Relaxed crystal structures

Tl2Mn3Cl8 (R-3m), relaxed in r2SCAN+U+rVV10:
{"group": "R-3m", "cell": {"a": 7.476, "c": 22.088}, "sites": [["Tl", "6c", 0, 0, 0.3388], ["Mn", "9d", 0.5, 0, 0.5], ["Cl", "6c", 0, 0, 0.1012], ["Cl", "18h", 0.1592, 0.8408, 0.2295]]}

Cs2KMnCl6 (I4/mmm), relaxed in r2SCAN+U+rVV10:
{"group": "I4/mmm", "cell": {"a": 7.404, "c": 10.987}, "sites": [["Cs", "4d", 0, 0.5, 0.25], ["K", "2b", 0, 0, 0.5], ["Mn", "2a", 0, 0, 0], ["Cl", "4e", 0, 0, 0.2339], ["Cl", "8h", 0.2205, 0.2205, 0]]}

Rb2LiMnCl6 (I4/mmm), relaxed in r2SCAN+U+rVV10:
{"group": "I4/mmm", "cell": {"a": 6.955, "c": 9.983}, "sites": [["Rb", "4d", 0, 0.5, 0.25], ["Li", "2b", 0, 0, 0.5], ["Mn", "2a", 0, 0, 0], ["Cl", "4e", 0, 0, 0.2591], ["Cl", "8h", 0.2352, 0.2352, 0]]}
